Relaxed surfaces of CaLaMgTaO6 (Pc)

Miller indices refer to the conventional cell with roughly a = 5.6 Å, b = 5.7 Å, c = 9.7 Å, beta = 125.2°. A slab's termination, or an adsorbate's site, needn't be the most stable one. Unless it was free, the lattice is the bulk crystal's, which may come from another functional.

A (10-1) slab (4 Ca, 4 La, 4 Mg, 24 O and 4 Ta atoms), relaxed in r2SCAN+rVV10 with the first 16 atoms held:
40
Lattice="5.6201 0 0 0 7.8566 0 0 0 26.2794" pbc="T T F"
O 1.248 3.898 11.317
La 4.008 0.002 11.73
Ta 1.397 1.965 11.772
Ca 4.48 3.949 11.834
Mg 1.408 5.909 11.77
O 1.532 0.058 12.278
O 3.013 2.364 12.865
O 3.101 5.55 12.935
O 0.242 2.316 13.344
O 0.204 5.55 13.409
O 4.372 7.83 14.079
Mg 4.212 1.984 14.532
La 1.612 3.934 14.492
Ta 4.223 5.897 14.534
Ca 1.14 0.025 14.596
O 4.088 3.99 15.039
O 0.649 2.037 8.082
O 0.447 5.872 8.101
O 3.998 7.762 8.447
Ca 1.613 0.06 8.738
Mg 4.489 1.863 8.934
La 1.531 3.832 8.904
O 4.03 4.038 8.903
Ta 4.415 5.98 9.033
O 2.671 6.19 10.09
O 2.588 1.671 10.198
O 5.356 1.691 10.726
O 5.306 6.134 10.672
O 2.568 6.259 15.529
O 2.464 1.66 15.575
O 5.452 6.168 16.092
O 5.439 1.705 16.233
Ta 1.591 1.899 17.203
O 1.215 3.839 17.168
Ca 4.398 3.947 17.33
Mg 1.658 5.914 17.272
La 4.319 7.724 17.602
O 1.21 0.102 17.863
O 3.219 2.066 18.165
O 3.433 5.818 18.173

A (10-1) slab (6 Ca, 6 La, 6 Mg, 36 O and 6 Ta atoms), relaxed in r2SCAN+rVV10 with the first 26 atoms held:
60
Lattice="5.6201 0 0 0 7.8566 0 0 0 31.8034" pbc="T T F"
O 1.532 0.058 12.278
O 3.013 2.364 12.865
O 3.101 5.55 12.935
O 0.242 2.316 13.344
O 0.204 5.55 13.409
O 4.372 7.83 14.079
Mg 4.212 1.984 14.532
La 1.612 3.934 14.492
Ta 4.223 5.897 14.534
Ca 1.14 0.025 14.596
O 4.088 3.99 15.039
O 2.607 6.296 15.627
O 2.519 1.626 15.697
O 5.378 6.248 16.106
O 5.416 1.626 16.171
O 1.248 3.906 16.841
La 4.008 0.01 17.254
Ta 1.397 1.972 17.296
Mg 1.408 5.917 17.294
Ca 4.48 3.957 17.358
O 1.532 0.065 17.801
O 3.013 2.372 18.389
O 3.101 5.558 18.459
O 0.242 2.324 18.868
O 0.204 5.558 18.933
O 4.372 7.838 19.603
O 0.642 2.03 8.078
O 0.439 5.873 8.102
O 3.984 7.759 8.441
Ca 1.606 0.052 8.731
Mg 4.483 1.855 8.937
La 1.529 3.837 8.867
O 4.035 4.039 8.921
Ta 4.412 5.987 9.051
O 2.657 6.183 10.082
O 2.587 1.675 10.192
O 5.35 1.665 10.724
O 5.298 6.166 10.684
O 1.203 3.886 11.272
Ta 1.39 1.965 11.745
Mg 1.438 5.886 11.73
La 3.97 0.029 11.766
Ca 4.463 3.925 11.844
La 1.574 3.973 20.013
Mg 4.228 1.981 20.089
Ta 4.206 5.924 20.086
Ca 1.103 7.827 20.065
O 4.014 3.995 20.563
O 2.427 1.629 21.082
O 2.559 6.291 21.064
O 5.443 6.159 21.617
O 5.389 1.715 21.789
Ta 1.567 1.886 22.704
O 1.207 3.836 22.666
Mg 1.642 5.916 22.801
Ca 4.37 3.928 22.85
La 4.302 7.729 23.161
O 1.182 0.094 23.388
O 3.184 2.054 23.69
O 3.419 5.812 23.699
